Relaxed point defects in Ga4SnO8 (C2/m)

Each is one defect in a periodic cell, named by the atoms that it adds and removes. Nearby atoms may have rearranged, and its site needn't be the most stable one. Unless it was free, the lattice is the bulk crystal's, which may come from another functional.

One interstitial Ga atom (Ga21O40Sn5, charge +3), loosely relaxed in r2SCAN:
66
Lattice="-5.3541 0 7.9573 -6.0663 7.7319 -0.0532 -6.0663 -7.7319 -0.0532" pbc="T T T"
Sn -12.086 0.008 -0.077
Sn -6.017 1.548 -0.025
Ga -9.594 -3.082 0.17
O -7.7 -3.092 0.491
O -7.295 -6.211 0.574
O -7.29 0.032 0.573
O -7.298 3.05 0.614
O -7.298 6.232 0.612
O -4.985 4.644 1.57
O -11.258 -0.013 1.737
O -5.363 -4.593 1.783
O -5.358 -1.586 1.783
O -5.186 1.564 1.788
Ga -8.069 -6.203 2.257
O -9.024 -1.567 2.34
Ga -8.069 0.02 2.256
Ga -8.088 3.078 2.305
Ga -8.089 6.2 2.301
O -9.023 -4.618 2.354
Ga -7.992 -3.093 2.427
O -2.992 -0.002 2.514
O -9.062 1.55 2.459
O -9.037 4.639 2.451
Ga -10.96 1.558 2.828
Ga -4.853 -3.091 2.884
Ga -10.91 -1.513 2.894
Ga -4.888 -0.006 2.883
Ga -4.844 3.065 2.943
O -12.81 -1.593 3.542
O -6.775 0.009 3.634
O -12.842 1.541 3.582
O -6.743 3.142 3.595
O -6.723 -3.091 3.686
O -10.691 -3.091 4.167
O -4.645 -1.553 4.249
O -10.719 -0.004 4.229
O -10.712 3.103 4.196
O -4.655 1.553 4.281
Ga -12.605 -3.093 4.927
Ga -12.63 3.074 4.944
Ga -6.56 -1.527 4.996
Ga -12.598 0.025 4.97
Ga -6.529 1.522 5.022
O -8.464 -4.627 5.38
O -8.462 -1.553 5.374
O -14.499 0.014 5.358
O -8.43 1.54 5.409
Ga -9.415 3.073 5.51
Ga -9.415 6.212 5.508
Ga -9.419 -6.179 5.585
Ga -9.439 -3.089 5.601
Ga -9.413 0.001 5.584
O -8.432 4.643 5.587
O -12.273 -4.64 6.046
O -12.273 -1.545 6.046
O -12.279 4.64 6.034
O -6.089 -0.054 6.131
O -12.154 1.601 6.078
O -10.184 -6.188 7.272
O -10.288 -3.091 7.272
O -10.18 0.008 7.272
O -10.034 3.252 7.324
O -10.037 6.036 7.323
Sn -11.452 -4.675 7.872
Sn -11.449 -1.505 7.871
Sn -11.679 4.639 7.887

One interstitial Ga atom (Ga21O40Sn5, charge +1), loosely relaxed in r2SCAN:
66
Lattice="-5.3541 0 7.9573 -6.0663 7.7319 -0.0532 -6.0663 -7.7319 -0.0532" pbc="T T T"
Ga -6.583 -4.634 -0.034
Sn -6.149 -1.589 -0.019
Sn -0.081 0.041 0.035
Sn -6.024 1.538 -0.034
Sn -6.026 4.657 -0.035
Sn -9.719 3.092 0.148
O -7.42 -6.2 0.621
O -7.427 -3.072 0.623
O -7.297 0.022 0.628
O -7.3 6.169 0.629
O -7.124 3.096 0.763
O -5.302 -4.638 1.635
O -11.317 0.037 1.738
O -5.253 -1.58 1.791
O -5.173 1.524 1.796
O -5.174 4.662 1.796
Ga -8.15 -6.206 2.316
Ga -8.158 -3.071 2.317
Ga -8.108 0.016 2.295
Ga -8.109 6.173 2.294
O -9.086 1.585 2.439
Ga -8.01 3.095 2.412
O -9.088 4.603 2.433
O -9.086 -1.509 2.524
O -9.07 -4.64 2.551
O -3.019 -0.033 2.577
Ga -4.962 -3.099 2.93
Ga -10.997 -1.523 2.859
Ga -4.93 -0.023 2.913
Ga -11.026 1.554 2.879
Ga -4.901 3.094 2.892
O -12.881 -1.551 3.592
O -6.815 0.01 3.646
O -12.894 1.564 3.599
O -6.831 -3.111 3.651
O -6.749 3.096 3.701
O -10.805 -3.077 4.233
O -10.787 3.094 4.197
O -4.728 -1.567 4.304
O -10.793 0.019 4.252
O -4.739 1.533 4.285
Ga -12.671 -3.084 5.007
Ga -12.668 0.009 5.001
Ga -12.682 3.091 4.995
Ga -6.607 -1.556 5.056
Ga -6.605 1.543 5.061
O -8.512 -1.554 5.421
O -14.574 0.008 5.365
O -8.524 1.541 5.357
O -8.524 4.648 5.353
Ga -9.526 -6.215 5.535
O -8.549 -4.64 5.463
Ga -9.527 -3.067 5.539
Ga -9.476 -0.004 5.59
Ga -9.469 3.095 5.564
Ga -9.476 6.194 5.589
O -12.407 -4.637 6.126
O -12.339 -1.544 6.104
O -12.338 1.561 6.124
O -12.34 4.622 6.123
O -6.268 0 6.155
O -10.329 -6.107 7.235
O -10.335 -3.177 7.238
O -10.208 3.096 7.246
O -10.251 -0.053 7.27
O -10.247 6.239 7.269

One interstitial Ga atom (Ga21O40Sn5, charge -1), loosely relaxed in r2SCAN:
66
Lattice="-5.3541 0 7.9573 -6.0663 7.7319 -0.0532 -6.0663 -7.7319 -0.0532" pbc="T T T"
Sn -6.046 1.594 -0.052
Sn -6.068 -4.643 -0.031
Sn -6.089 -1.549 -0.014
Sn -0.106 -0.02 0.022
Ga -3.445 3.633 0.05
O -7.348 -6.159 0.636
O -7.248 0.019 0.645
O -7.447 2.985 0.622
O -7.334 6.131 0.607
O -7.194 -3.074 0.711
O -5.233 -4.647 1.797
O -5.132 -1.548 1.778
O -11.428 -0.005 1.78
O -5.131 1.607 1.778
O -5.286 4.686 1.924
Ga -8.092 -6.184 2.339
Ga -8.133 -3.071 2.315
Ga -8.093 0.025 2.288
Ga -8.127 3.049 2.289
Ga -8.073 6.147 2.298
O -9.147 1.516 2.358
O -9.084 -1.513 2.466
O -2.96 -0.014 2.545
O -9.054 4.614 2.572
O -9.047 -4.639 2.65
Ga -4.92 -3.077 2.896
Ga -10.987 -1.518 2.919
Ga -4.867 0.003 2.87
Ga -11.01 1.53 2.854
Ga -4.922 3.141 2.973
O -6.801 -3.058 3.6
O -12.891 -1.543 3.647
O -6.717 -0.031 3.558
O -12.873 1.576 3.622
O -6.794 3.117 3.641
O -10.818 3.123 4.21
O -10.766 -3.08 4.344
O -4.697 -1.538 4.309
O -10.791 0.032 4.291
O -4.696 1.553 4.319
O -8.421 1.473 4.871
Ga -12.655 -3.075 5.001
Ga -6.621 -1.506 4.988
Ga -12.651 0.006 5.024
Ga -6.547 1.548 4.993
Ga -12.692 3.126 4.99
O -8.536 -1.461 5.341
O -14.561 0.018 5.338
Ga -9.376 2.997 5.315
O -8.519 -4.632 5.437
O -8.526 4.621 5.449
Ga -9.459 -6.18 5.621
Ga -9.405 -3.037 5.637
Ga -9.477 6.206 5.599
Ga -9.436 0.133 5.666
O -12.498 4.703 6.042
O -12.412 -4.649 6.139
O -12.403 -1.556 6.149
O -12.329 1.579 6.105
O -6.351 0.035 6.152
O -9.622 2.146 6.92
O -10.283 -6.203 7.274
O -10.233 -3.109 7.279
O -10.261 -0.117 7.285
O -10.248 6.313 7.251
Sn -11.454 4.562 7.861

One interstitial Ga atom (Ga21O40Sn5, atomic moments summing to 0.7 μB), loosely relaxed in r2SCAN:
66
Lattice="-5.3541 0 7.9573 -6.0663 7.7319 -0.0532 -6.0663 -7.7319 -0.0532" pbc="T T T"
Sn -6.125 -7.623 -0.03
Sn -6.128 -1.656 -0.03
Sn -6.042 1.508 -0.023
Sn -6.041 4.681 -0.023
Sn -3.908 -4.637 0.261
O -7.456 -6.203 0.627
O -7.462 -3.072 0.626
O -7.285 -0.023 0.626
O -7.283 6.212 0.628
O -7.125 3.095 0.719
O -5.267 -4.64 1.844
O -5.253 -1.608 1.803
O -11.314 0.065 1.75
O -5.148 1.518 1.783
O -5.147 4.671 1.784
Ga -8.081 0.005 2.29
Ga -8.048 3.097 2.325
Ga -8.077 6.185 2.293
Ga -8.098 -6.207 2.354
Ga -8.098 -3.069 2.354
O -9.039 -4.638 2.535
O -9.06 -1.515 2.544
O -9.046 1.552 2.531
O -9.048 4.64 2.523
O -2.994 -0.029 2.594
Ga -10.965 -1.508 2.841
Ga -4.902 -0.035 2.892
Ga -10.988 1.564 2.925
Ga -4.881 3.095 2.877
Ga -4.923 -3.11 2.974
O -12.832 -1.551 3.574
O -6.769 0.01 3.628
O -12.869 1.549 3.64
O -6.75 3.096 3.626
O -6.802 -3.094 3.693
O -10.767 -3.093 4.216
O -4.703 -1.555 4.318
O -10.768 0.007 4.269
O -4.701 1.548 4.269
O -10.776 3.093 4.292
Ga -12.636 -3.087 4.939
Ga -12.64 -0.006 5.01
Ga -6.571 1.546 4.992
Ga -12.662 3.095 5.03
Ga -6.571 -1.538 5.064
O -14.537 -0.014 5.32
O -8.512 -4.639 5.422
O -8.471 -1.535 5.377
O -8.49 1.537 5.395
O -8.492 4.649 5.382
Ga -9.466 -6.221 5.513
Ga -9.47 -3.059 5.516
Ga -9.451 -0.009 5.612
Ga -9.453 3.093 5.586
Ga -9.452 6.193 5.607
O -12.354 -4.638 6.068
O -12.334 -1.572 6.092
O -6.26 0.028 6.143
O -12.322 1.545 6.133
O -12.32 4.641 6.133
O -10.195 -6.222 7.202
O -10.203 -3.061 7.202
O -10.247 -0.065 7.275
O -10.228 3.094 7.265
O -10.243 6.249 7.273
Ga -13.352 -4.639 7.639

One interstitial Ga atom (Ga21O40Sn5, charge +2, atomic moments summing to 0.9 μB), loosely relaxed in r2SCAN:
66
Lattice="-5.3541 0 7.9573 -6.0663 7.7319 -0.0532 -6.0663 -7.7319 -0.0532" pbc="T T T"
Ga -6.571 -4.636 -0.044
Sn -6.134 -1.586 -0.007
Sn -0.067 0.042 0.047
Sn -6.061 1.514 -0.042
Sn -6.061 4.674 -0.04
Sn -9.696 3.094 0.184
O -7.389 -6.181 0.62
O -7.39 -3.093 0.62
O -7.319 -0.001 0.611
O -7.32 6.189 0.611
O -7.344 3.094 0.657
O -5.239 -4.637 1.619
O -11.323 0.034 1.749
O -5.259 -1.576 1.803
O -5.276 1.561 1.809
O -5.274 4.628 1.809
Ga -8.146 -6.2 2.304
Ga -8.146 -3.078 2.304
Ga -8.115 0.002 2.281
O -9.089 1.603 2.327
O -9.092 4.581 2.32
Ga -8.121 6.185 2.279
O -9.1 -1.528 2.5
Ga -7.99 3.093 2.459
O -9.072 -4.639 2.566
O -3.037 -0.017 2.552
Ga -4.953 -3.085 2.945
Ga -11.008 -1.535 2.855
Ga -4.945 -0.009 2.908
Ga -11.018 1.543 2.892
Ga -4.892 3.095 2.918
O -12.896 -1.551 3.59
O -6.829 0.006 3.647
O -12.894 1.579 3.596
O -6.828 -3.125 3.65
O -6.747 3.095 3.73
O -10.792 -3.089 4.238
O -10.786 0.013 4.243
O -10.766 3.094 4.182
O -4.719 -1.56 4.298
O -4.728 1.544 4.29
Ga -12.672 -3.091 5.023
Ga -6.601 -1.542 5.048
Ga -12.666 -0.005 4.992
Ga -12.67 3.092 4.979
Ga -6.609 1.547 5.075
O -8.532 1.548 5.342
O -8.53 4.643 5.339
O -8.5 -1.547 5.43
O -14.565 0.003 5.375
Ga -9.515 -6.221 5.537
Ga -9.512 -3.058 5.539
O -8.527 -4.64 5.619
Ga -9.479 -0.002 5.595
Ga -9.481 3.098 5.586
Ga -9.477 6.193 5.598
O -12.386 -4.638 6.138
O -12.293 -1.565 6.101
O -12.32 1.556 6.102
O -12.321 4.627 6.103
O -6.224 0.019 6.154
O -10.25 -6.081 7.283
O -10.25 -3.195 7.284
O -10.243 -0.049 7.28
O -10.248 3.094 7.271
O -10.241 6.236 7.282
